Relaxed crystal structures

HfRhGa (P-62m), relaxed in r2SCAN:
{"group": "P-62m", "cell": {"a": 7.28, "c": 3.237}, "sites": [["Hf", "3f", 0.3894, 0, 0], ["Rh", "1a", 0, 0, 0], ["Rh", "2d", "1/3", "2/3", 0.5], ["Ga", "3g", 0.7239, 0, 0.5]]}

HfRhGa (Pnma), relaxed in r2SCAN:
{"group": "Pnma", "cell": {"a": 6.323, "b": 4.294, "c": 7.371}, "sites": [["Hf", "4c", 0.0146, 0.25, 0.6901], ["Ga", "4c", 0.1588, 0.25, 0.0693], ["Rh", "4c", 0.7509, 0.25, 0.1006]]}

Hf3Mo2N3 (I4/mmm), relaxed in r2SCAN:
{"group": "I4/mmm", "cell": {"a": 3.183, "c": 20.187}, "sites": [["Hf", "2a", 0, 0, 0], ["Hf", "4e", 0, 0, 0.3799], ["Mo", "4e", 0, 0, 0.2157], ["N", "2b", 0, 0, 0.5], ["N", "4e", 0, 0, 0.107]]}
